Relaxed structures from a DFT study of Li on Al's site next to a vacancy of N in AlN (P63mc)

They can include metastable forms and reference structures, such as a clean host or a free molecule. Learned potentials proposed many of the starting structures, and made any amorphous part.

A periodic cell (Al149LiN149, charge +1), relaxed in HSE06:
299
Lattice="15.5237 0 0 -7.7618 13.4439 0 0 0 14.9044" pbc="T T T"
Al 0.002 1.783 0
Al 6.204 1.805 0.002
Al 9.314 1.792 0
Al 12.42 1.783 0
Al -1.528 4.431 0.001
Al 10.83 4.432 0
Al 1.561 4.477 0
Al 7.748 4.479 0.002
Al 0.009 7.164 0.023
Al 3.112 7.164 0
Al 9.285 7.199 0.008
Al 1.608 9.862 0.001
Al 4.666 9.861 0
Al -3.145 12.558 0.008
Al 0.024 12.604 0
Al 3.113 12.551 0
Al -3.126 6.777 0.146
Li -4.915 10.008 0.103
Al -1.223 10.073 0.146
N -0.004 1.797 1.897
N 3.104 1.795 1.894
N 6.212 1.795 1.9
N 9.314 1.792 1.896
N 12.417 1.796 1.896
N -1.554 4.492 1.895
N 1.549 4.483 1.897
N 4.655 4.482 1.897
N 7.761 4.477 1.9
N 10.868 4.489 1.896
N -3.098 7.166 1.914
N -0.002 7.171 1.912
N 3.101 7.171 1.897
N 6.207 7.169 1.894
N 9.313 7.16 1.91
N -1.546 9.854 1.914
N 1.542 9.855 1.895
N 4.651 9.86 1.897
N 7.762 9.856 1.898
N -6.208 12.549 1.898
N -0.007 12.542 1.895
N 3.101 12.547 1.896
N 6.207 12.549 1.894
N -3.097 12.553 1.91
N -4.636 9.846 2.021
Al 1.553 0.89 2.477
Al 4.653 0.902 2.483
Al 7.759 0.903 2.488
Al 10.867 0.896 2.485
Al 13.972 0.893 2.482
Al 0.005 3.579 2.488
Al 3.106 3.582 2.482
Al 6.206 3.586 2.486
Al 9.306 3.583 2.488
Al 12.417 3.581 2.488
Al -1.528 6.263 2.533
Al 1.564 6.267 2.492
Al 4.66 6.273 2.482
Al 7.755 6.274 2.483
Al 10.83 6.271 2.527
Al 0.021 8.946 2.533
Al -3.133 8.978 2.519
Al 3.112 8.96 2.488
Al 6.215 8.964 2.477
Al 9.333 8.973 2.479
Al -4.657 11.629 2.479
Al 7.767 11.648 2.472
Al -1.568 11.684 2.527
Al 1.555 11.655 2.488
Al 4.66 11.652 2.482
N 1.55 0.903 4.376
N 4.659 0.902 4.381
N 7.762 0.895 4.382
N 10.865 0.897 4.381
N 13.969 0.898 4.379
N -0.003 3.588 4.382
N 3.103 3.588 4.379
N 6.208 3.585 4.382
N 9.315 3.585 4.382
N 12.419 3.585 4.382
N -1.553 6.272 4.411
N 1.551 6.274 4.386
N 4.653 6.274 4.379
N 7.758 6.269 4.381
N 10.874 6.275 4.408
N -3.078 8.947 4.418
N 0.001 8.963 4.411
N 3.1 8.963 4.382
N 6.202 8.961 4.376
N 9.304 8.954 4.402
N -1.55 11.644 4.408
N -4.656 11.664 4.402
N 1.552 11.651 4.382
N 4.654 11.652 4.379
N 7.758 11.653 4.374
Al -4.658 9.859 4.943
Al -0.001 1.79 4.964
Al 3.102 1.794 4.963
Al 6.207 1.796 4.968
Al 9.315 1.792 4.969
Al 12.419 1.789 4.968
Al -1.552 4.469 4.98
Al 1.554 4.478 4.97
Al 4.655 4.482 4.966
Al 7.758 4.481 4.968
Al 10.866 4.473 4.976
Al -3.103 7.171 5.01
Al 0.009 7.165 4.989
Al 3.108 7.17 4.97
Al 6.206 7.171 4.963
Al 9.3 7.172 4.971
Al -1.553 9.856 5.01
Al 1.563 9.865 4.98
Al 4.658 9.86 4.964
Al 7.755 9.861 4.957
Al 3.108 12.549 4.968
Al 6.21 12.547 4.961
Al -6.215 12.552 4.957
Al -3.113 12.558 4.971
Al 0.007 12.552 4.976
N -0.004 1.794 6.861
N 3.102 1.795 6.86
N 6.211 1.794 6.864
N 9.315 1.792 6.865
N 12.417 1.792 6.865
N -1.554 4.476 6.872
N 1.551 4.481 6.867
N 4.655 4.482 6.864
N 7.761 4.479 6.864
N 10.867 4.474 6.868
N -3.104 7.174 6.92
N 0.004 7.167 6.878
N 3.104 7.171 6.867
N 6.206 7.17 6.86
N 9.308 7.162 6.865
N -4.65 9.854 6.883
N -1.556 9.856 6.92
N 1.556 9.862 6.872
N 4.654 9.861 6.861
N 7.751 9.863 6.855
N 3.104 12.549 6.865
N -6.219 12.554 6.855
N -3.101 12.556 6.865
N 0.006 12.551 6.868
N 6.204 12.55 6.859
Al 1.55 0.899 7.444
Al 4.654 0.906 7.448
Al 13.971 0.894 7.449
Al 6.207 3.586 7.45
Al 7.752 6.271 7.448
Al 10.847 6.261 7.445
Al 6.206 8.963 7.444
Al 9.296 8.961 7.423
Al -4.665 11.667 7.423
Al -1.551 11.674 7.445
Al 4.658 11.652 7.449
Al 7.757 11.654 7.441
Al 7.761 0.903 7.451
Al 10.867 0.896 7.451
Al 0.003 3.579 7.453
Al 3.106 3.584 7.451
Al 9.308 3.582 7.451
Al 12.417 3.578 7.456
Al -1.539 6.26 7.453
Al 1.562 6.268 7.457
Al 4.658 6.273 7.451
Al -3.115 8.968 7.488
Al 0.018 8.957 7.453
Al 3.112 8.962 7.453
Al 1.557 11.656 7.456
N 1.55 0.905 9.341
N 4.655 0.904 9.344
N 7.761 0.903 9.348
N 10.866 0.896 9.35
N 13.97 0.897 9.347
N 3.105 3.586 9.348
N 6.206 3.586 9.346
N 9.308 3.582 9.348
N -1.535 6.256 9.349
N 4.656 6.273 9.348
N 7.753 6.271 9.344
N 10.847 6.255 9.339
N 0.024 8.955 9.349
N 6.201 8.959 9.341
N 9.286 8.956 9.318
N -4.666 11.678 9.318
N -1.546 11.677 9.339
N 4.656 11.652 9.347
N 7.758 11.653 9.337
N 0.003 3.582 9.352
N 12.418 3.584 9.355
N 1.556 6.271 9.355
N 3.109 8.961 9.352
N 1.552 11.652 9.355
N -3.11 8.965 9.502
Al 0 1.788 9.934
Al 3.102 1.794 9.936
Al 6.205 1.798 9.934
Al 9.314 1.792 9.933
Al 12.42 1.787 9.936
Al -1.545 4.46 9.938
Al 1.557 4.476 9.937
Al 4.656 4.481 9.935
Al 7.754 4.482 9.934
Al 10.855 4.463 9.935
Al -3.11 7.078 9.875
Al 0.013 7.162 9.936
Al 3.111 7.168 9.937
Al 6.206 7.171 9.936
Al 9.296 7.17 9.927
Al -4.759 9.917 9.879
Al -1.476 9.909 9.875
Al 1.574 9.863 9.938
Al 4.661 9.86 9.934
Al 7.742 9.862 9.929
Al 3.11 12.549 9.936
Al 6.21 12.547 9.934
Al -6.223 12.563 9.929
Al -3.114 12.562 9.927
Al 0.009 12.566 9.935
Al -3.128 8.976 11.718
N -0.002 1.792 11.83
N 3.103 1.791 11.833
N 6.207 1.794 11.83
N 9.315 1.792 11.83
N 12.418 1.793 11.835
N -1.553 4.483 11.84
N 1.551 4.483 11.835
N 4.655 4.482 11.832
N 7.759 4.482 11.83
N 10.864 4.48 11.835
N -3.108 7.149 11.809
N -0.005 7.173 11.84
N 3.102 7.169 11.835
N 6.209 7.172 11.833
N 9.316 7.167 11.814
N -4.696 9.881 11.788
N -1.537 9.872 11.809
N 1.55 9.858 11.84
N 4.656 9.86 11.83
N 7.756 9.863 11.815
N -3.102 12.547 11.814
N 0 12.549 11.835
N 3.103 12.547 11.835
N 6.207 12.549 11.83
N -6.216 12.551 11.815
Al 1.552 0.889 12.423
Al 4.653 0.895 12.424
Al 7.758 0.907 12.41
Al 10.866 0.896 12.417
Al 13.974 0.892 12.418
Al 0.007 3.577 12.414
Al 3.107 3.582 12.42
Al 6.206 3.587 12.418
Al 9.303 3.583 12.41
Al 12.415 3.58 12.415
Al -1.55 6.271 12.401
Al 1.558 6.27 12.42
Al 4.661 6.273 12.42
Al 7.761 6.277 12.424
Al 10.844 6.274 12.4
Al 0.003 8.961 12.401
Al 3.115 8.96 12.414
Al 6.215 8.966 12.423
Al 7.765 11.649 12.419
Al -1.564 11.67 12.4
Al 1.554 11.656 12.415
Al 4.661 11.651 12.418
Al 9.299 8.96 12.456
Al -4.663 11.665 12.456
N 1.542 0.912 14.317
N 4.672 0.913 14.32
N 7.763 0.915 14.31
N 10.863 0.898 14.317
N 13.968 0.899 14.316
N 0.008 3.583 14.313
N 3.105 3.588 14.316
N 6.205 3.587 14.315
N 9.298 3.574 14.31
N 12.416 3.592 14.322
N -1.551 6.276 14.313
N 1.542 6.279 14.322
N 4.654 6.272 14.316
N 7.755 6.252 14.32
N 10.848 6.253 14.307
N 9.23 8.899 14.283
N -0.002 8.96 14.313
N 3.11 8.956 14.313
N 6.19 8.963 14.317
N -1.544 11.678 14.307
N 1.544 11.65 14.322
N 4.653 11.653 14.317
N 7.761 11.651 14.315
N -4.645 11.756 14.283
Al 3.104 1.789 14.898
Al 4.657 4.481 14.903
Al 6.212 7.172 14.898
Al 7.776 9.842 14.892
Al -6.189 12.544 14.892
Al 6.218 12.542 14.9

A periodic cell (Al149LiN149, net moment 1 μB), relaxed in HSE06:
299
Lattice="15.5237 0 0 -7.7618 13.4439 0 0 0 14.9044" pbc="T T T"
Al -0.002 1.791 0.002
Al 6.208 1.798 0.004
Al 9.314 1.792 0.002
Al 12.417 1.789 0.002
Al -1.547 4.46 0.005
Al 1.556 4.477 0.001
Al 4.658 4.48 0
Al 7.756 4.479 0.004
Al 10.855 4.469 0.004
Al 0.009 7.164 0.012
Al 3.11 7.168 0.001
Al 9.294 7.199 0.004
Al 1.573 9.864 0.005
Al 4.657 9.861 0.002
Al 3.107 12.55 0.002
Al 6.215 12.544 -0.001
Al -3.141 12.55 0.004
Al 0.005 12.563 0.004
Al -3.106 7.029 0.054
Al -1.431 9.93 0.054
Li -4.845 9.967 0.078
N -0.005 1.797 1.9
N 3.104 1.794 1.897
N 6.212 1.795 1.902
N 9.314 1.792 1.899
N 12.416 1.795 1.899
N -1.554 4.487 1.899
N 1.551 4.482 1.899
N 4.656 4.481 1.899
N 7.761 4.477 1.902
N 10.867 4.486 1.899
N -3.099 7.172 1.898
N 0 7.17 1.903
N 3.102 7.17 1.899
N 6.207 7.169 1.897
N 9.312 7.161 1.906
N -1.551 9.852 1.898
N 1.547 9.857 1.899
N 4.65 9.86 1.9
N 7.756 9.858 1.901
N -0.004 12.544 1.899
N 3.101 12.548 1.899
N 6.205 12.55 1.898
N -6.212 12.552 1.901
N -3.098 12.554 1.906
N -4.644 9.851 2.028
Al 1.552 0.891 2.479
Al 4.655 0.897 2.483
Al 7.759 0.899 2.487
Al 10.866 0.896 2.486
Al 13.971 0.894 2.484
Al 0.002 3.582 2.488
Al 3.105 3.582 2.483
Al 6.208 3.585 2.487
Al 9.311 3.585 2.487
Al 12.417 3.584 2.488
Al -1.542 6.27 2.505
Al 1.558 6.27 2.489
Al 4.659 6.274 2.483
Al 7.76 6.275 2.483
Al 10.849 6.277 2.498
Al -3.131 8.977 2.505
Al 0.008 8.955 2.505
Al 3.107 8.962 2.488
Al 6.213 8.965 2.479
Al 9.332 8.973 2.473
Al -4.658 11.63 2.473
Al 7.767 11.648 2.476
Al -1.565 11.665 2.498
Al 1.552 11.653 2.488
Al 4.658 11.652 2.484
N 1.549 0.903 4.38
N 4.659 0.902 4.383
N 7.762 0.895 4.384
N 10.865 0.897 4.383
N 13.968 0.898 4.382
N -0.002 3.588 4.384
N 3.103 3.587 4.381
N 6.208 3.585 4.384
N 9.315 3.585 4.384
N 12.419 3.585 4.384
N -1.552 6.272 4.394
N 1.551 6.274 4.385
N 4.654 6.273 4.381
N 7.758 6.269 4.383
N 10.872 6.275 4.391
N -3.081 8.948 4.409
N 0.002 8.962 4.394
N 3.101 8.962 4.384
N 6.202 8.961 4.38
N 9.298 8.953 4.397
N -1.551 11.646 4.391
N -4.657 11.67 4.397
N 1.552 11.651 4.384
N 4.654 11.652 4.382
N 7.758 11.653 4.38
Al -4.66 9.86 4.926
Al -0.001 1.792 4.966
Al 3.103 1.793 4.965
Al 6.208 1.794 4.968
Al 9.314 1.792 4.97
Al 12.418 1.791 4.969
Al -1.553 4.476 4.974
Al 1.553 4.479 4.97
Al 4.656 4.482 4.968
Al 7.759 4.481 4.968
Al 10.866 4.479 4.971
Al -3.103 7.169 4.989
Al 0.003 7.168 4.977
Al 3.106 7.17 4.97
Al 6.208 7.171 4.965
Al 9.307 7.172 4.967
Al -1.551 9.857 4.989
Al 1.556 9.861 4.974
Al 4.657 9.859 4.966
Al 7.757 9.859 4.96
Al 0.001 12.549 4.971
Al 3.105 12.548 4.969
Al 6.21 12.547 4.964
Al -6.212 12.551 4.96
Al -3.11 12.553 4.967
N -0.003 1.794 6.864
N 3.103 1.794 6.863
N 6.21 1.794 6.866
N 9.314 1.792 6.867
N 12.417 1.793 6.867
N -1.553 4.479 6.87
N 1.552 4.481 6.868
N 4.656 4.482 6.866
N 7.761 4.479 6.866
N 10.866 4.477 6.868
N -3.104 7.168 6.89
N 0.002 7.169 6.873
N 3.104 7.17 6.868
N 6.207 7.17 6.863
N 9.312 7.164 6.866
N -4.655 9.857 6.857
N -1.55 9.859 6.89
N 1.554 9.86 6.87
N 4.654 9.86 6.864
N 7.754 9.861 6.86
N 0.003 12.549 6.868
N 3.103 12.548 6.867
N 6.205 12.55 6.862
N -6.216 12.552 6.86
N -3.101 12.552 6.866
Al 1.551 0.897 7.448
Al 4.655 0.9 7.449
Al 7.757 6.273 7.449
Al 10.857 6.268 7.449
Al 6.208 8.963 7.448
Al 9.309 8.964 7.429
Al -4.662 11.655 7.429
Al -1.552 11.661 7.449
Al 7.759 11.653 7.444
Al 7.761 0.899 7.452
Al 10.866 0.896 7.453
Al 13.971 0.895 7.451
Al 0.001 3.581 7.453
Al 3.105 3.583 7.452
Al 6.208 3.585 7.452
Al 9.311 3.584 7.452
Al 12.417 3.582 7.454
Al -1.548 6.268 7.454
Al 1.557 6.271 7.455
Al 4.658 6.273 7.452
Al -3.113 8.967 7.455
Al 0.007 8.961 7.454
Al 3.108 8.962 7.453
Al 1.554 11.654 7.454
Al 4.657 11.652 7.451
N 1.551 0.9 9.344
N 4.656 0.9 9.346
N 13.97 0.897 9.349
N 6.208 3.585 9.349
N 7.758 6.273 9.346
N 10.86 6.266 9.346
N 6.205 8.961 9.344
N 9.305 8.962 9.33
N -4.661 11.659 9.33
N -1.55 11.66 9.346
N 4.655 11.652 9.349
N 7.758 11.653 9.339
N 7.761 0.898 9.35
N 10.865 0.896 9.351
N 0.001 3.584 9.352
N 3.105 3.585 9.351
N 9.312 3.584 9.35
N 12.418 3.585 9.353
N -1.546 6.268 9.353
N 1.554 6.272 9.353
N 4.657 6.273 9.351
N -3.108 8.964 9.392
N 0.008 8.959 9.354
N 3.106 8.962 9.352
N 1.552 11.652 9.353
Al 0.001 1.789 9.936
Al 3.103 1.791 9.938
Al 6.206 1.794 9.936
Al 9.313 1.793 9.936
Al 12.419 1.789 9.937
Al -1.55 4.471 9.937
Al 1.555 4.478 9.937
Al 4.657 4.481 9.937
Al 7.758 4.483 9.936
Al 10.861 4.475 9.937
Al -3.109 7.141 9.898
Al 0.007 7.166 9.935
Al 3.109 7.169 9.937
Al 6.209 7.172 9.938
Al 9.306 7.173 9.929
Al -4.695 9.88 9.907
Al -1.53 9.876 9.898
Al 1.562 9.861 9.937
Al 4.66 9.859 9.936
Al 7.755 9.862 9.93
Al 3.107 12.548 9.937
Al 6.211 12.546 9.936
Al -6.215 12.551 9.93
Al -3.112 12.553 9.929
Al 0.002 12.554 9.937
N -0.002 1.793 11.832
N 3.103 1.79 11.835
N 6.208 1.793 11.832
N 9.314 1.792 11.834
N 12.417 1.793 11.835
N -1.553 4.481 11.837
N 1.552 4.481 11.836
N 4.656 4.481 11.835
N 7.761 4.482 11.832
N 10.866 4.482 11.836
N -3.105 7.157 11.828
N -0.001 7.17 11.836
N 3.104 7.17 11.836
N 6.21 7.172 11.835
N 9.316 7.167 11.817
N -4.675 9.868 11.82
N -1.542 9.864 11.828
N 1.551 9.859 11.837
N 4.655 9.86 11.832
N 7.757 9.864 11.817
N -6.217 12.549 11.817
N -3.102 12.547 11.817
N -0.001 12.547 11.836
N 3.103 12.548 11.835
N 6.206 12.549 11.832
Al -3.118 8.97 12.105
Al 1.551 0.888 12.426
Al 4.655 0.892 12.427
Al 7.759 0.901 12.419
Al 10.866 0.896 12.42
Al 13.972 0.893 12.421
Al 0.003 3.579 12.42
Al 3.106 3.581 12.422
Al 6.209 3.585 12.422
Al 9.308 3.585 12.418
Al 12.417 3.582 12.421
Al -1.543 6.267 12.413
Al 1.559 6.27 12.421
Al 4.661 6.274 12.423
Al 7.764 6.277 12.427
Al 10.846 6.273 12.413
Al 0.01 8.957 12.413
Al 3.111 8.962 12.42
Al 6.215 8.967 12.426
Al 7.765 11.649 12.422
Al -1.563 11.669 12.413
Al 1.553 11.654 12.421
Al 4.659 11.651 12.421
Al 9.296 8.959 12.462
Al -4.664 11.668 12.462
N 1.538 0.914 14.32
N 4.673 0.912 14.321
N 7.762 0.899 14.317
N 10.864 0.897 14.319
N 13.966 0.899 14.319
N -0.001 3.589 14.318
N 3.105 3.587 14.319
N 6.21 3.585 14.319
N 9.312 3.583 14.317
N 12.416 3.589 14.321
N -1.548 6.274 14.314
N 1.549 6.275 14.32
N 4.655 6.272 14.319
N 7.756 6.252 14.321
N 10.867 6.278 14.312
N 9.222 8.902 14.287
N 0.002 8.958 14.314
N 3.1 8.961 14.318
N 6.186 8.965 14.32
N -1.556 11.648 14.312
N 1.547 11.651 14.321
N 4.651 11.654 14.319
N 7.757 11.654 14.317
N -4.651 11.761 14.286
Al 3.104 1.786 14.9
Al 6.215 7.174 14.9
Al 7.776 9.845 14.897
Al -6.191 12.542 14.897

A periodic cell (Al149LiN149, charge -1), relaxed in HSE06:
299
Lattice="15.5237 0 0 -7.7618 13.4439 0 0 0 14.9044" pbc="T T T"
Al -0.005 1.795 0.003
Al 6.21 1.794 0.005
Al 9.313 1.793 0.002
Al 12.416 1.794 0.002
Al -1.555 4.482 0.003
Al 1.554 4.478 0.001
Al 4.66 4.48 0.001
Al 7.761 4.479 0.005
Al 10.869 4.496 0
Al 0.006 7.166 0
Al 3.108 7.17 0.001
Al 9.304 7.199 -0.001
Al 1.55 9.86 0.003
Al 4.652 9.861 0.003
Al -3.135 12.541 0
Al -0.012 12.538 0
Al 3.101 12.549 0.002
Al 6.213 12.545 0.001
Li -4.785 9.932 0.055
N -0.006 1.799 1.902
N 3.104 1.794 1.899
N 6.212 1.795 1.903
N 9.313 1.793 1.9
N 12.415 1.796 1.9
N -1.555 4.486 1.899
N 1.551 4.482 1.9
N 4.657 4.481 1.9
N 7.76 4.478 1.903
N 10.868 4.487 1.898
N -3.1 7.183 1.876
N 0.002 7.168 1.897
N 3.103 7.17 1.9
N 6.207 7.17 1.899
N 9.309 7.162 1.904
N -1.561 9.847 1.876
N 1.547 9.858 1.899
N 4.648 9.861 1.902
N 7.751 9.861 1.903
N -0.004 12.543 1.898
N 3.1 12.549 1.9
N -6.217 12.555 1.903
N -3.1 12.556 1.904
N 6.203 12.551 1.901
N -4.651 9.855 2.034
Al 1.55 0.892 2.48
Al 4.656 0.893 2.482
Al 7.759 0.894 2.484
Al 10.865 0.897 2.485
Al 13.97 0.896 2.484
Al -0.002 3.587 2.485
Al 3.105 3.582 2.483
Al 6.209 3.585 2.487
Al 9.314 3.588 2.484
Al 12.417 3.589 2.484
Al -1.556 6.281 2.479
Al 1.553 6.273 2.485
Al 4.659 6.275 2.483
Al 7.764 6.276 2.482
Al 10.864 6.288 2.474
Al -3.131 8.977 2.492
Al -0.008 8.962 2.479
Al 3.102 8.963 2.485
Al 6.212 8.966 2.48
Al 9.331 8.974 2.467
Al -4.659 11.631 2.467
Al -1.566 11.646 2.474
Al 7.766 11.649 2.478
Al 1.548 11.651 2.484
Al 4.656 11.652 2.484
N 1.548 0.904 4.383
N 4.659 0.902 4.384
N 7.762 0.895 4.383
N 10.865 0.897 4.384
N 13.968 0.899 4.384
N -0.002 3.588 4.384
N 3.104 3.587 4.383
N 6.208 3.585 4.385
N 9.315 3.585 4.383
N 12.418 3.586 4.383
N -1.552 6.272 4.379
N 1.551 6.274 4.384
N 4.655 6.273 4.383
N 7.758 6.269 4.384
N 10.871 6.276 4.378
N -3.083 8.95 4.402
N 0.001 8.963 4.379
N 3.101 8.962 4.384
N 6.2 8.962 4.383
N 9.293 8.952 4.393
N -1.552 11.646 4.378
N -4.659 11.674 4.393
N 1.551 11.651 4.383
N 4.653 11.653 4.384
N 7.757 11.654 4.384
Al -4.661 9.861 4.915
Al -0.001 1.793 4.967
Al 3.103 1.792 4.965
Al 6.208 1.793 4.968
Al 9.313 1.793 4.968
Al 12.418 1.793 4.969
Al -1.553 4.483 4.967
Al 1.552 4.481 4.968
Al 4.656 4.481 4.968
Al 7.761 4.482 4.968
Al 10.866 4.486 4.965
Al -3.103 7.17 4.974
Al -0.002 7.171 4.966
Al 3.104 7.17 4.968
Al 6.209 7.171 4.965
Al 9.311 7.172 4.963
Al -1.552 9.857 4.974
Al 1.55 9.859 4.968
Al 4.655 9.859 4.967
Al 7.759 9.857 4.963
Al -3.109 12.548 4.963
Al -0.004 12.545 4.965
Al 3.103 12.548 4.969
Al 6.209 12.547 4.965
Al -6.21 12.55 4.963
N -4.656 9.858 6.842
N -0.002 1.794 6.866
N 3.104 1.794 6.864
N 6.21 1.793 6.866
N 9.314 1.793 6.867
N 12.417 1.793 6.867
N -1.553 4.482 6.867
N 1.552 4.481 6.867
N 4.656 4.481 6.867
N 7.761 4.48 6.866
N 10.866 4.481 6.865
N -3.104 7.165 6.872
N 0 7.17 6.867
N 3.104 7.17 6.867
N 6.208 7.169 6.864
N 9.315 7.165 6.866
N -1.548 9.86 6.872
N 1.551 9.858 6.867
N 4.654 9.859 6.866
N 7.757 9.86 6.865
N -3.101 12.549 6.866
N 0 12.548 6.865
N 3.103 12.548 6.867
N 6.205 12.55 6.864
N -6.213 12.551 6.865
Al -3.112 8.966 7.441
Al 9.319 8.967 7.438
Al -4.659 11.645 7.438
Al 7.761 11.652 7.447
Al 1.552 0.895 7.45
Al 4.656 0.895 7.45
Al 7.761 0.896 7.452
Al 10.866 0.896 7.453
Al 13.971 0.896 7.452
Al 0 3.584 7.453
Al 3.105 3.583 7.453
Al 6.21 3.585 7.453
Al 9.314 3.586 7.452
Al 12.418 3.586 7.452
Al -1.553 6.274 7.455
Al 1.553 6.273 7.452
Al 4.659 6.274 7.453
Al 7.762 6.275 7.45
Al 10.865 6.274 7.453
Al -0.001 8.963 7.455
Al 3.105 8.963 7.453
Al 6.21 8.963 7.45
Al -1.554 11.652 7.453
Al 1.551 11.652 7.453
Al 4.657 11.652 7.452
N 1.553 0.897 9.346
N 4.657 0.897 9.346
N 13.97 0.897 9.35
N 7.761 6.274 9.346
N -3.106 8.963 9.347
N 6.209 8.961 9.346
N 9.319 8.965 9.34
N -4.657 11.646 9.34
N 4.656 11.652 9.35
N 7.759 11.653 9.341
N 7.762 0.895 9.351
N 10.866 0.896 9.352
N 0 3.585 9.351
N 3.105 3.584 9.351
N 6.21 3.584 9.35
N 9.315 3.585 9.351
N 12.418 3.585 9.351
N -1.551 6.274 9.354
N 1.554 6.272 9.351
N 4.658 6.273 9.351
N 10.869 6.273 9.35
N 0.001 8.961 9.354
N 3.105 8.962 9.351
N -1.551 11.649 9.35
N 1.552 11.651 9.351
Al 0.002 1.789 9.938
Al 3.104 1.788 9.94
Al 6.207 1.791 9.938
Al 9.313 1.793 9.938
Al 12.419 1.792 9.938
Al -1.552 4.479 9.938
Al 1.554 4.479 9.938
Al 4.658 4.48 9.939
Al 7.762 4.484 9.938
Al 10.866 4.483 9.939
Al -3.106 7.174 9.933
Al 0.003 7.168 9.937
Al 3.107 7.17 9.938
Al 6.213 7.172 9.94
Al 9.314 7.175 9.934
Al -1.557 9.857 9.933
Al 1.554 9.859 9.938
Al 4.661 9.858 9.938
Al 7.766 9.86 9.934
Al -6.209 12.543 9.934
Al -3.11 12.545 9.934
Al -0.003 12.547 9.939
Al 3.105 12.547 9.938
Al 6.212 12.546 9.938
Al -4.658 9.859 9.95
N -0.001 1.792 11.834
N 3.105 1.789 11.836
N 6.209 1.792 11.833
N 9.313 1.793 11.836
N 12.418 1.794 11.835
N -1.552 4.48 11.835
N 1.554 4.479 11.835
N 4.658 4.481 11.836
N 7.762 4.481 11.833
N 10.868 4.483 11.837
N -3.1 7.17 11.841
N 0.005 7.167 11.834
N 3.107 7.17 11.835
N 6.212 7.171 11.836
N 9.317 7.166 11.819
N -1.55 9.854 11.841
N 1.553 9.858 11.835
N 4.657 9.859 11.834
N 7.761 9.864 11.819
N -6.214 12.545 11.819
N -3.1 12.547 11.819
N -0.001 12.545 11.837
N 3.103 12.548 11.835
N 6.207 12.549 11.834
N -4.643 9.85 11.855
Al 1.552 0.885 12.429
Al 4.656 0.887 12.429
Al 7.759 0.895 12.423
Al 10.866 0.896 12.422
Al 13.972 0.894 12.423
Al 0.001 3.581 12.423
Al 3.107 3.579 12.424
Al 6.211 3.584 12.424
Al 9.313 3.588 12.423
Al 12.418 3.586 12.423
Al -1.546 6.271 12.42
Al 1.557 6.27 12.422
Al 4.663 6.274 12.424
Al 7.769 6.279 12.429
Al 10.858 6.281 12.42
Al -3.1 8.959 12.432
Al 0.005 8.958 12.42
Al 3.109 8.963 12.423
Al 6.219 8.968 12.429
Al 7.767 11.648 12.425
Al -1.563 11.654 12.419
Al 1.551 11.651 12.423
Al 4.659 11.651 12.423
Al 9.311 8.962 12.467
Al -4.658 11.654 12.467
N 1.536 0.916 14.322
N 4.673 0.912 14.322
N 7.762 0.891 14.321
N 10.864 0.897 14.32
N 13.964 0.9 14.321
N -0.004 3.591 14.32
N 3.106 3.585 14.321
N 6.212 3.583 14.321
N 9.319 3.587 14.321
N 12.417 3.589 14.32
N -1.545 6.273 14.315
N 1.556 6.271 14.319
N 4.657 6.272 14.321
N 7.756 6.251 14.322
N 10.879 6.295 14.315
N 9.215 8.903 14.291
N 0.004 8.956 14.315
N 3.097 8.963 14.32
N 6.184 8.966 14.322
N -1.565 11.63 14.315
N 1.548 11.651 14.32
N 4.65 11.655 14.321
N 7.753 11.656 14.319
N -4.655 11.766 14.291
Al 3.104 1.783 14.901
Al -3.09 7.2 14.884
Al 6.218 7.175 14.901
Al -1.571 9.83 14.884
Al 7.778 9.847 14.899
Al -6.191 12.539 14.899
